Relaxed surfaces of MgCaLaTaO6 (P21)

Miller indices refer to the conventional cell with roughly a = 5.5 Å, b = 5.7 Å, c = 9.6 Å, beta = 125.0°. A slab's termination, or an adsorbate's site, needn't be the most stable one. Unless it was free, the lattice is the bulk crystal's, which may come from another functional.

A (10-1) slab (4 Ca, 4 La, 4 Mg, 24 O and 4 Ta atoms), relaxed in r2SCAN:
40
Lattice="5.6374 0 0 0 7.8968 0 0 0 26.3442" pbc="T T F"
O 4.602 5.934 8.129
O 4.82 2.043 8.153
O 2.504 7.837 8.45
Ca 0.177 0.063 8.785
La 0.08 3.886 8.857
Mg 3.06 1.829 9.035
O 2.697 4.092 9.116
Ta 2.978 6.105 9.118
O 1.184 6.161 10.055
O 1.175 1.77 10.239
O 3.838 6.347 10.741
O 3.901 1.623 10.832
O 5.379 3.909 11.236
Mg 5.622 5.956 11.732
Ca 2.498 0.039 11.817
Ta 5.587 1.918 11.765
La 2.921 3.934 11.778
O 0.169 0.063 12.268
O 1.497 2.439 12.965
O 1.611 5.536 12.975
O 4.43 2.396 13.37
O 4.316 5.493 13.379
O 2.987 7.869 14.077
Ca 5.316 7.893 14.527
Mg 2.804 1.977 14.612
La 0.102 3.998 14.566
Ta 2.769 6.014 14.579
O 2.561 4.024 15.108
O 1.083 6.309 15.512
O 1.019 1.585 15.603
O 3.994 6.162 16.105
O 4.003 1.772 16.289
Ta 0.16 1.828 17.227
O 5.516 3.84 17.229
Mg 0.242 6.103 17.31
La 2.899 4.046 17.487
Ca 2.996 7.869 17.559
O 5.323 0.095 17.894
O 1.784 1.998 18.215
O 2.001 5.889 18.191

A (10-1) slab (4 Ca, 4 La, 4 Mg, 24 O and 4 Ta atoms), relaxed in r2SCAN:
40
Lattice="5.6374 0 0 0 7.8968 0 0 0 26.3277" pbc="T T F"
O 3.854 1.894 8.137
O 3.647 6.019 8.084
O 0.234 3.818 8.436
La 2.786 4.101 8.666
Ca 2.699 0.005 8.912
O 0.34 0.119 8.92
Mg 5.431 5.973 8.984
Ta 5.507 2.001 9.072
O 1.615 2.306 10.104
O 1.604 5.632 10.198
O 4.622 2.204 10.712
O 4.451 5.518 10.677
O 3.079 7.857 11.224
Mg 2.819 1.934 11.731
Ta 2.844 6.014 11.724
La 0.276 3.975 11.762
Ca 5.397 0.044 11.939
O 2.728 4.006 12.216
O 1.236 6.323 12.864
O 1.155 1.627 12.984
O 3.974 6.293 13.343
O 4.055 1.597 13.464
O 5.547 3.914 14.112
Ca 2.578 7.876 14.388
Ta 0.026 1.906 14.603
La 3.095 3.945 14.566
Mg 0.001 5.987 14.597
O 0.26 0.063 15.104
O 1.804 5.716 15.616
O 1.632 2.403 15.651
O 4.422 2.288 16.13
O 4.434 5.614 16.224
Mg 2.612 1.947 17.344
Ta 2.689 5.92 17.256
Ca 5.517 0.019 17.416
O 3.159 7.801 17.408
La 5.605 3.819 17.662
O 3.053 4.102 17.892
O 0.828 1.901 18.244
O 1.035 6.026 18.191

A (001) slab (4 Ca, 4 La, 4 Mg, 24 O and 4 Ta atoms), relaxed in r2SCAN with the first 14 atoms held:
40
Lattice="5.5417 0 0 0 5.6374 0 0 0 29.8752" pbc="T T F"
Mg 1.397 0.001 12.195
Ta 4.167 2.817 12.252
O 5.25 1.193 12.528
O 0.211 3.947 12.495
Ca 1.338 2.564 14.098
O 3.638 3.013 14.086
Ca 4.237 5.383 14.146
O 1.938 0.194 14.158
O 5.364 1.128 15.749
O 0.326 4.012 15.717
Mg 4.179 2.819 16.049
Ta 1.409 5.636 15.992
O 2.556 1.579 16.488
O 2.982 4.479 16.456
O 0.003 1.393 7.992
O 0.138 4.24 8.019
Mg 4.211 2.893 8.237
Ta 1.283 0.068 8.291
O 2.717 1.475 8.536
O 2.82 4.39 8.55
La 4.069 0.171 10.121
La 1.448 2.962 10.082
O 0.986 0.023 10.16
O 4.615 2.743 10.25
O 2.998 4.389 11.729
O 2.602 1.648 11.754
O 0.97 5.523 18.02
La 4.135 0.229 18.062
O 4.617 2.715 18.119
La 1.466 3.045 18.07
O 2.584 1.703 19.737
O 3.107 4.449 19.721
Ta 4.235 2.811 20.159
Mg 1.37 5.593 20.167
O 0.329 3.837 20.328
O 5.2 1.12 20.377
Ca 1.528 2.397 21.823
Ca 3.917 5.409 21.845
O 3.743 3.037 21.997
O 1.845 0.261 22.106

A (111) slab (8 Ca, 8 La, 8 Mg, 48 O and 8 Ta atoms), relaxed in r2SCAN with the first 32 atoms held:
80
Lattice="7.9051 0 0 -0.1471 11.1643 0 0 0 27.2491" pbc="T T F"
O 0.929 6.267 11.75
Ca 0.89 3.623 12.06
O 1.02 0.212 12.161
O 5.076 1.22 12.242
Ca 4.753 3.593 12.158
Mg 2.966 6.238 12.202
Ta 6.917 6.199 12.162
Mg 3.042 0.725 12.268
Ta 6.993 0.766 12.307
La 1.142 8.98 12.318
La 5.028 8.933 12.367
O 4.988 6.307 12.709
O 7.157 7.909 13.312
O 7.504 2.233 13.433
O 2.633 4.561 13.411
O 3.239 10.176 13.406
O 2.57 7.532 13.847
O 6.539 10.743 13.838
O 7.239 5.188 13.874
O 2.8 1.745 14.024
O 4.949 3.473 14.545
Ca 4.911 0.83 14.855
Ca 0.869 0.799 14.953
Ta 3.032 3.405 14.957
Mg 6.986 3.445 14.998
O 4.893 8.582 14.956
O 1.044 9.591 15.038
La 5.162 6.186 15.113
Ta 2.961 9.137 15.102
Mg 6.915 9.096 15.063
La 1.143 6.14 15.162
O 1.103 3.514 15.505
O 2.789 10.374 8.047
O 2.641 1.981 8.355
O 2.847 7.287 8.415
O 6.885 10.87 8.495
La 5.057 0.442 9.259
O 4.906 8.945 9.253
Ta 2.962 8.994 9.258
La 1.126 0.391 9.351
O 4.911 3.22 9.351
O 0.995 4.018 9.424
Ta 2.921 3.363 9.549
Ca 1.211 6.352 9.57
Ca 4.668 6.58 9.561
Mg 6.855 9.128 9.557
Mg 6.907 3.423 9.691
O 0.973 8.974 9.786
O 3.268 5.115 10.484
O 6.649 7.241 10.502
O 7.287 1.756 10.566
O 3.16 10.647 10.612
O 2.705 2.43 11.131
O 3.188 7.916 11.112
O 6.52 10.254 11.179
O 6.662 4.516 11.264
O 3.237 5.164 16.034
O 6.721 1.717 16.122
O 7.211 7.42 16.154
O 3.463 10.632 16.194
O 6.588 4.744 16.612
O 3.416 2.452 16.719
O 2.734 8.068 16.76
O 6.751 10.178 16.772
Ca 0.733 9.157 17.46
Mg 3.176 0.733 17.563
Ca 5.046 9.043 17.597
O 1.092 0.455 17.679
Ta 6.939 0.773 17.699
O 1.02 6.064 17.657
O 5.003 6.666 17.747
Mg 3.048 6.223 17.761
Ta 6.97 6.478 18.003
La 1.074 3.732 18.075
La 5.125 3.746 18.207
O 5.126 0.429 18.287
O 7.183 2.276 18.815
O 7.109 8.152 18.808
O 3.087 4.503 18.852
O 6.912 5.06 19.227

A (10-3) slab (8 Ca, 8 La, 8 Mg, 48 O and 8 Ta atoms), relaxed in r2SCAN:
80
Lattice="5.6374 0 0 0 13.6225 0 0 0 30.0171" pbc="T T F"
Mg 2.429 0.264 8.369
O 0.725 3.318 8.409
O 0.561 0.49 8.619
O 3.075 12.216 9.037
O 3.586 1.527 9.158
Ta 5.369 2.133 9.439
La 0.425 5.466 9.412
Ca 5.47 12.181 9.572
O 2.638 6.01 9.699
O 4.7 3.792 10.349
O 1.679 9.929 10.359
O 4.43 10.253 10.529
O 5.454 7.318 10.712
Ta 2.861 11.367 10.794
La 3.101 7.962 10.876
Mg 3.034 4.617 11.146
O 0.382 1.619 11.161
Ca 2.632 1.002 11.317
O 1.291 12.507 11.31
O 4.059 12.821 11.593
O 1.13 5.187 11.872
O 2.992 2.988 12.367
O 4.022 5.706 12.444
La 0.284 10.11 12.432
Mg 0.06 13.619 12.535
Ca 5.461 3.388 12.62
Ta 0.054 6.686 12.612
O 2.777 10.607 12.742
O 1.664 7.913 12.806
O 4.589 8.282 13.158
O 1.731 0.755 13.566
O 4.469 1.123 13.779
O 5.614 12.056 13.933
Mg 2.891 8.988 14.141
Ta 2.881 2.332 14.19
La 3.085 12.453 14.173
Ca 2.616 5.582 14.267
O 0.31 6.072 14.445
O 1.235 3.309 14.58
O 4.007 3.736 14.904
O 1.188 9.79 15.048
O 4.054 10.218 15.373
O 3.129 7.455 15.507
Ca 5.435 7.945 15.686
La 0.266 1.074 15.78
Mg 0.072 4.539 15.812
Ta 0.063 11.194 15.763
O 2.796 1.471 16.019
O 1.65 12.404 16.173
O 4.55 12.772 16.387
O 1.77 5.245 16.795
O 4.483 5.614 17.147
O 5.596 2.92 17.211
Ta 2.873 6.841 17.34
Ca 2.643 10.139 17.332
Mg 2.879 13.531 17.418
La 3.102 3.417 17.521
O 1.203 7.821 17.509
O 0.174 10.539 17.586
O 3.949 8.34 18.081
O 1.24 0.706 18.359
O 4.11 1.02 18.643
Ca 5.451 12.525 18.636
Mg 0.216 8.91 18.807
O 3.201 11.908 18.791
La 0.282 5.565 19.077
Ta 0.042 2.16 19.159
O 2.635 6.209 19.241
O 1.611 3.274 19.423
O 4.497 3.598 19.594
O 1.881 9.735 19.604
O 5.457 7.517 20.254
Ca 2.651 1.346 20.381
La 3.244 8.061 20.541
Ta 2.551 11.394 20.513
O 0.768 12 20.794
O 0.256 1.311 20.916
O 3.38 13.037 21.334
O 3.544 10.209 21.544
Mg 5.248 13.263 21.584

A (110) slab (6 Ca, 6 La, 6 Mg, 36 O and 6 Ta atoms), relaxed in r2SCAN with the first 22 atoms held:
60
Lattice="7.9051 0 0 3.8731 8.8251 0 0 0 26.1461" pbc="T T F"
Ca 4.911 4.052 11.254
Ca 8.774 4.054 11.356
O 6.591 8.325 11.711
O 1.191 1.83 12.188
O 6.653 5.369 12.238
O 5.04 0.848 12.43
Ta 3.108 1.42 12.393
Mg 7.062 1.368 12.369
O 3.354 6.11 12.479
O 3.619 3.168 12.997
La 9.182 7.45 13.338
La 5.163 7.421 13.399
O 6.821 2.892 13.712
O 8.969 4.697 13.658
O 7.406 0.104 13.992
Mg 3.101 4.813 14.097
Ta 7.052 4.763 14.071
O 2.802 0.779 14.222
O 5.124 5.039 14.556
O 7.292 6.749 14.62
Ca 1.026 2.288 14.79
Ca 4.889 2.289 14.892
Ca 5.41 5.992 8.303
O 6.582 1.265 8.379
O 5.01 3.619 8.579
O 3.353 7.164 8.731
O 8.905 2.718 8.866
O 6.787 7.936 8.919
Ta 6.926 3.047 8.971
Mg 2.997 3.206 9.025
O 7.233 4.949 9.277
La 5.001 0.164 9.71
La 1.144 0.354 9.704
O 2.778 4.65 10.244
O 3.388 1.814 10.378
O 5.022 6.301 10.456
Ta 3.082 6.542 10.507
Mg 6.996 6.586 10.598
O 6.728 2.65 10.771
O 9.006 6.809 10.877
O 11.131 8.518 11.099
O 10.573 6.557 15.239
O 5.185 0.088 15.685
O 2.885 3.501 15.69
O 5.019 7.875 15.904
Mg 6.999 8.449 15.915
Ta 11.033 8.486 15.953
O 7.319 4.415 16.1
O 7.592 1.44 16.412
La 5.414 5.832 16.909
La 9.222 5.837 17.032
O 2.985 1.215 17.295
Mg 7.245 2.973 17.444
Ta 3.083 3.113 17.499
O 5.168 2.781 17.637
O 7.415 7.137 17.555
O 10.511 7.84 17.686
Ca 4.864 0.348 18.03
O 9.162 3.442 18.033
O 3.538 4.942 18.001

A (010) slab (4 Ca, 4 La, 4 Mg, 24 O and 4 Ta atoms), relaxed in r2SCAN with the first 16 atoms held:
40
Lattice="5.5417 0 0 -0.0168 7.8968 0 0 0 26.5295" pbc="T T F"
Ca 1.322 0.024 11.624
O 4.6 3.892 11.772
Ta 4.15 1.87 11.877
Mg 4.145 5.97 11.879
O 3.621 0.036 12.073
La 1.424 3.948 12.096
O 0.194 1.627 13.007
O 0.292 6.302 13.072
O 3.002 2.366 13.457
O 2.949 5.563 13.539
Ca 4.203 7.873 14.443
O 0.925 4.004 14.591
Mg 1.38 1.927 14.698
Ta 1.375 6.027 14.696
La 4.101 3.949 14.915
O 1.904 7.861 14.892
O 3.279 2.093 8.119
O 3.005 5.815 8.067
Ca 3.98 0.071 8.833
O 0.981 4.012 8.943
Mg 1.524 1.98 9.099
La 4.103 3.833 9.09
Ta 1.484 5.92 9.187
O 1.623 7.862 9.158
O 5.234 6.227 10.017
O 5.226 1.635 10.248
O 2.522 2.291 10.803
O 2.43 5.676 10.773
O 5.27 6.239 15.731
O 5.198 1.591 15.781
O 2.518 5.571 16.316
O 2.57 2.299 16.494
Ta 4.311 1.818 17.396
Ca 1.435 7.844 17.404
O 4.42 3.862 17.499
Mg 4.32 6.049 17.468
O 3.687 0.062 17.804
La 1.307 4.087 17.868
O 0.342 1.823 18.441
O 0.532 6.022 18.418

A (011) slab (6 Ca, 6 La, 6 Mg, 36 O and 6 Ta atoms), relaxed in r2SCAN with the first 22 atoms held:
60
Lattice="5.5417 0 0 -0.0168 9.7026 0 0 0 29.3495" pbc="T T F"
Mg 4.162 3.345 12.353
Mg 1.38 8.119 12.408
O 0.309 4.309 13.131
Ca 4.22 6.384 13.334
O 4.617 1.592 13.473
O 2.576 9.415 13.522
O 5.233 8.542 13.572
La 1.441 1.825 13.704
O 1.921 6.634 13.706
O 2.965 3.978 13.94
Ta 1.392 5.028 14.613
Ta 4.167 0.007 14.734
O 5.347 5.882 15.39
Ca 1.322 8.06 15.6
O 3.019 1.329 15.732
O 0.942 3.321 15.702
O 0.211 0.465 15.794
La 4.117 3.464 15.998
O 3.621 8.331 15.958
O 2.54 5.543 16.186
Mg 4.162 6.621 16.941
Mg 1.397 1.692 16.996
Mg 1.275 4.957 8.308
O 0.27 1.156 8.656
O 5.016 5.024 8.853
O 2.433 6.302 8.875
O 4.767 7.922 8.898
Ca 4.185 2.814 8.986
O 1.981 3.411 9.097
La 1.419 8.419 9.174
O 2.933 0.771 9.404
Ta 1.373 1.788 10.031
Ta 4.167 6.448 9.97
O 5.382 2.652 10.899
O 0.216 6.848 11.124
O 3.011 7.77 11.076
O 0.956 0.068 11.158
Ca 1.412 4.804 11.236
O 3.652 5.103 11.349
La 4.111 0.164 11.383
O 2.555 2.334 11.628
O 0.304 7.737 17.771
Ca 4.295 9.667 17.809
O 2.542 2.975 18.137
O 4.594 4.885 18.068
O 5.202 2.094 18.154
O 2.058 0.216 18.362
La 1.417 5.089 18.355
O 2.979 7.238 18.547
Ta 1.449 8.304 19.295
Ta 4.143 3.316 19.401
Ca 1.325 1.813 19.909
O 0.016 9.418 20.128
O 3.015 4.666 20.233
O 0.807 6.677 20.189
O 0.21 3.73 20.262
La 4.112 6.567 20.485
O 3.486 1.957 20.631
O 2.724 8.536 20.882
Mg 3.986 0.218 20.992

A (11-2) slab (6 Ca, 6 La, 6 Mg, 36 O and 6 Ta atoms), relaxed in r2SCAN with the first 23 atoms held:
60
Lattice="7.9051 0 0 -3.8966 8.8358 0 0 0 26.7171" pbc="T T F"
O -1.303 5.909 11.352
O -1.218 8.685 11.833
O 4.961 3.519 11.892
Mg -0.907 3.94 12.061
Ta 3.044 3.889 12.086
O 1.115 4.443 12.156
O 3.386 8.096 12.236
O -0.39 2.074 12.719
La 1.289 6.687 13.028
La -2.73 6.718 13.088
O 5.088 0.624 13.305
O 2.812 2.481 13.368
O 3.366 5.196 13.585
Mg 3.053 0.493 13.783
Ta 7.005 0.542 13.756
O -1.24 4.559 14.034
O 1.031 0.229 14.236
O -0.601 7.292 14.358
Ca 4.922 2.981 14.498
Ca 0.88 3.064 14.558
O 2.718 7.682 14.884
O 6.698 1.622 15.365
O 1.076 5.292 15.424
O 0.817 2.327 8.088
O 5.306 2.662 8.138
O 3.029 4.388 8.32
Mg 2.909 2.351 8.509
O -0.761 6.182 8.72
Ta -0.919 2.156 8.755
O 3.236 0.431 9.228
La 5.027 4.964 9.368
La 1.208 4.943 9.488
O 6.781 0.68 9.839
O -2.912 7.541 9.84
Ta -0.971 7.559 10.039
O -0.747 3.462 10.053
Mg 3.07 7.583 10.393
O 2.624 2.768 10.534
O 1.035 7.345 10.56
O 3.233 5.561 10.859
Ca 1.036 1.113 11.083
Ca 4.603 1.146 11.07
Mg 3.096 5.789 15.526
Ta -0.84 5.712 15.662
O 5.135 6.232 15.734
O 3.333 0.969 15.944
O 3.726 3.889 16.136
La -2.618 8.56 16.547
La 1.548 8.379 16.891
O 1.287 2.461 16.974
O -1.067 4.272 17.027
O -0.512 6.944 17.182
Mg -0.871 2.234 17.251
Ta 3.284 2.492 17.27
O 2.778 6.325 17.458
O 7.449 0.352 17.743
O 5.014 1.881 17.817
Ca 1.207 4.805 17.83
Ca 4.638 5.158 17.909
O 3.033 3.682 18.725

A (012) slab (8 Ca, 8 La, 8 Mg, 48 O and 8 Ta atoms), relaxed in r2SCAN with the first 30 atoms held:
80
Lattice="5.5417 0 0 -0.0168 13.7652 0 0 0 28.2384" pbc="T T F"
O 1.938 0.226 11.817
Ta 4.167 3.468 11.76
La 4.117 7.148 11.8
O 0.309 11.606 12.049
O 3.019 5.046 12.261
O 0.211 4.253 12.607
O 2.965 11.564 12.923
Ca 1.338 2.201 13.127
Ta 1.392 12.778 13.207
Mg 1.397 5.811 13.332
O 4.617 9.159 13.277
O 3.638 2.576 13.374
La 1.441 9.456 13.418
O 5.364 0.078 13.655
O 2.593 7.403 13.95
O 5.25 6.597 14.288
O 2.556 0.023 14.519
Ca 4.237 4.483 14.783
O 0.942 11.532 14.802
Mg 4.179 1.291 14.871
Ta 4.167 8.085 14.994
La 4.117 11.766 15.034
O 1.938 4.843 15.051
O 0.326 2.459 15.283
O 3.019 9.664 15.495
O 0.211 8.871 15.841
O 2.982 2.417 16.157
Ta 1.409 3.631 16.441
Ca 1.338 6.819 16.361
O 4.634 0.011 16.511
O 4.646 11.201 7.553
O 3.046 4.564 7.955
O 3.37 0.346 8.128
La 4.096 2.652 8.391
Ca 4.155 9.177 8.417
Ta 4.381 12.657 8.618
O 0.765 2.716 8.665
Mg 4.177 5.903 8.68
O 1.949 9.491 8.682
O 0.137 7.142 8.756
O 0.429 13.292 9.358
O 2.929 7.045 9.608
La 1.5 4.649 9.85
Ta 1.331 8.168 9.902
Mg 1.259 1.304 10.028
O 4.672 4.618 10.112
Ca 1.432 11.24 10.086
O 3.611 11.927 10.165
O 5.322 9.349 10.388
O 2.698 2.689 10.616
O 5.256 1.922 11.175
O 2.511 9.254 11.292
O 0.924 7.024 11.553
Mg 4.166 10.45 11.66
Ca 4.192 13.706 11.718
Mg 1.426 10.467 16.499
La 1.449 0.261 16.608
O 3.603 7.238 16.65
O 5.397 4.778 16.843
O 2.686 11.974 17.117
O 5.412 11.271 17.507
O 2.514 4.655 17.822
Ca 4.242 9.342 17.85
O 0.895 2.345 18.012
Mg 4.161 5.903 18.219
O 2.006 9.373 18.177
Ta 4.203 12.702 18.32
La 4.069 2.7 18.382
O 0.007 7.374 18.61
O 3.02 0.425 18.701
O 0.267 13.467 19.179
Ta 1.42 8.206 19.495
Ca 1.412 11.389 19.496
Mg 1.49 1.212 19.589
O 4.821 4.524 19.591
O 3.655 11.473 19.599
O 2.692 6.883 19.817
La 1.475 4.636 20.005
O 2.37 2.711 20.361
O 0.894 9.45 20.703

A (11-3) slab (8 Ca, 8 La, 8 Mg, 48 O and 8 Ta atoms), relaxed in r2SCAN with the first 32 atoms held:
80
Lattice="7.9051 0 0 0.1236 11.1813 0 0 0 27.0873" pbc="T T F"
O 5.076 7.694 11.625
Ca 4.911 10.307 12.013
Ca 0.869 10.404 12.044
O 5 2.57 12.12
Mg 3.042 7.72 12.12
Ta 6.993 7.758 12.079
O 0.941 1.611 12.161
Ta 6.928 2.023 12.229
Mg 2.978 2.063 12.189
La 5.174 4.975 12.239
La 1.155 5.023 12.285
O 1.02 7.613 12.634
O 7.25 3.736 13.238
O 3.284 5.969 13.309
O 6.687 9.291 13.265
O 3.495 0.5 13.402
O 6.602 6.505 13.685
O 3.386 8.86 13.833
O 6.697 1.092 13.89
O 2.645 3.273 13.865
O 1.191 10.491 14.416
Ca 0.902 1.923 14.804
Ca 4.765 2.021 14.835
O 1.115 5.368 14.911
Mg 7.062 10.517 14.912
Ta 3.108 10.556 14.87
O 4.961 4.408 14.952
Ta 3.044 4.821 15.02
Mg 6.998 4.861 14.98
La 1.289 7.772 15.03
La 5.175 7.821 15.076
O 5.04 10.411 15.425
O 3.239 6.205 7.887
O 2.676 8.917 8.326
O 3.135 3.155 8.388
O 6.804 6.926 8.437
Ca 4.804 7.624 8.84
Ca 0.996 7.376 8.856
O 0.987 4.789 9.053
Ta 2.945 5.004 9.205
O 4.942 10.248 9.274
O 1.077 11.036 9.265
Mg 6.925 5.23 9.38
La 1.238 2.303 9.539
Ta 2.946 10.307 9.473
La 4.881 2.336 9.609
Mg 6.983 10.376 9.595
O 4.932 4.746 9.74
O 3.175 0.975 10.357
O 7.083 3.073 10.425
O 2.65 6.403 10.557
O 7.592 8.867 10.618
O 2.648 3.645 10.988
O 6.532 0.441 11.087
O 2.809 9.497 11.127
O 7.196 5.988 11.19
O 2.734 0.986 15.925
O 3.351 6.578 16.012
O 7.434 3.302 16.11
O 7.285 8.783 16.148
O 2.617 9.328 16.515
O 7.384 0.507 16.562
O 6.724 6.106 16.665
O 2.912 4.009 16.786
O 5.085 2.166 17.26
Ca 5.165 4.569 17.355
Ca 0.771 4.749 17.47
Mg 3.053 2.048 17.585
Mg 3.094 7.744 17.566
Ta 7.127 7.793 17.73
Ta 7.074 2.238 17.812
O 1.094 7.134 17.811
O 5.113 7.987 17.825
La 5.314 10.762 17.972
O 1.113 2.197 18.064
La 1.19 10.894 18.125
O 3.214 0.299 18.666
O 6.845 3.915 18.666
O 7.388 9.188 18.909
O 6.812 0.833 19.078

A (11-1) slab (12 Ca, 12 La, 12 Mg, 72 O and 12 Ta atoms), relaxed in r2SCAN with the first 54 atoms held:
120
Lattice="7.9051 0 0 -0.0235 15.7936 0 0 0 27.5725" pbc="T T F"
Ca 6.868 0.008 11.681
Ca 6.856 7.904 11.681
O 5.092 1.611 11.849
Ca 2.993 7.857 11.772
O 5.08 9.507 11.849
Ca 2.981 15.754 11.772
O 0.487 2.317 11.945
O 0.507 5.515 11.855
O 0.475 10.214 11.945
O 0.496 13.412 11.855
La 2.584 3.933 12.023
O 5.113 6.286 11.971
La 2.573 11.829 12.023
O 5.102 14.182 11.971
La 6.603 3.931 12.091
La 6.591 11.828 12.091
O 2.682 1.576 13.512
O 4.474 3.986 13.484
O 2.797 6.251 13.542
O 2.67 9.473 13.512
O 4.462 11.882 13.484
O 2.785 14.148 13.542
O 0.254 0.017 13.635
O 0.243 7.914 13.635
Ta 0.765 1.851 13.878
Mg 4.716 1.907 13.88
Mg 0.76 5.951 13.882
Ta 4.714 6.007 13.882
Ta 0.753 9.747 13.878
Mg 4.705 9.804 13.88
Mg 0.748 13.847 13.882
Ta 4.703 13.904 13.882
O 1.156 3.872 14.128
O 1.144 11.769 14.128
O 6.738 2.346 14.168
O 6.643 5.543 14.192
O 6.727 10.242 14.168
O 6.631 13.44 14.192
O 4.946 7.84 14.399
O 4.934 15.737 14.399
Ca 2.847 0.002 15.633
Ca 2.836 7.898 15.633
Ca 6.878 7.851 15.724
Ca 6.866 15.748 15.724
O 1.071 1.605 15.801
O 4.392 5.509 15.807
O 1.06 9.501 15.801
O 4.381 13.406 15.807
O 4.372 2.311 15.897
O 1.093 6.28 15.923
O 4.36 10.208 15.897
O 1.081 14.176 15.923
La 6.469 3.927 15.975
La 6.457 11.823 15.975
O 4.874 13.426 7.923
O 4.72 2.445 7.981
O 4.675 5.335 7.963
O 1.06 5.727 7.992
O 4.631 10.457 8.009
O 0.557 14.072 7.977
La 2.885 4.134 8.228
La 6.555 4.157 8.203
Ca 6.255 15.396 8.174
La 6.563 11.893 8.277
La 3.026 12.026 8.294
O 0.732 11.825 9.433
O 6.769 1.509 9.464
O 0.558 3.846 9.621
O 6.733 9.776 9.624
O 6.792 6.072 9.742
O 4.489 15.776 9.671
O 4.364 7.92 9.778
Ta 4.786 1.857 9.86
Ta 0.793 6.014 9.856
Mg 4.778 6.014 9.918
Ta 4.79 9.696 9.877
Ta 0.792 13.944 9.864
O 6.74 14.007 9.894
Mg 0.82 9.829 10.039
Mg 0.787 1.924 10.054
O 2.85 2.277 10.1
O 2.838 10.258 10.117
Mg 4.741 13.844 10.062
O 5.155 3.847 10.235
O 2.758 5.523 10.225
O 5.013 11.838 10.249
O 2.736 13.513 10.164
O 1.03 7.854 10.355
O 1.045 15.745 10.404
La 2.705 3.753 16.062
La 2.625 11.764 16.08
O 6.675 1.661 17.465
O 6.586 9.526 17.524
O 0.493 11.869 17.462
O 4.51 0.001 17.569
O 0.565 4.07 17.559
O 6.72 6.197 17.639
O 4.391 7.818 17.628
O 6.68 13.977 17.642
Mg 4.584 5.824 17.701
Ta 0.788 5.941 17.729
Mg 0.675 9.848 17.732
Mg 4.545 13.818 17.725
Ta 0.799 13.872 17.739
Mg 0.756 1.832 17.785
O 4.929 3.902 17.896
O 2.67 2.226 18.008
Ta 4.609 9.941 17.969
O 4.89 11.791 17.995
Ta 4.563 1.959 18.061
O 2.649 9.925 18.065
O 2.597 13.437 18.061
O 2.594 5.868 18.355
O 0.728 15.614 18.502
O 0.715 7.783 18.673
Ca 6.467 0.032 19.066
Ca 6.431 7.905 19.092
Ca 2.856 7.977 19.311
O 5.082 1.577 19.775
O 4.785 9.263 19.752
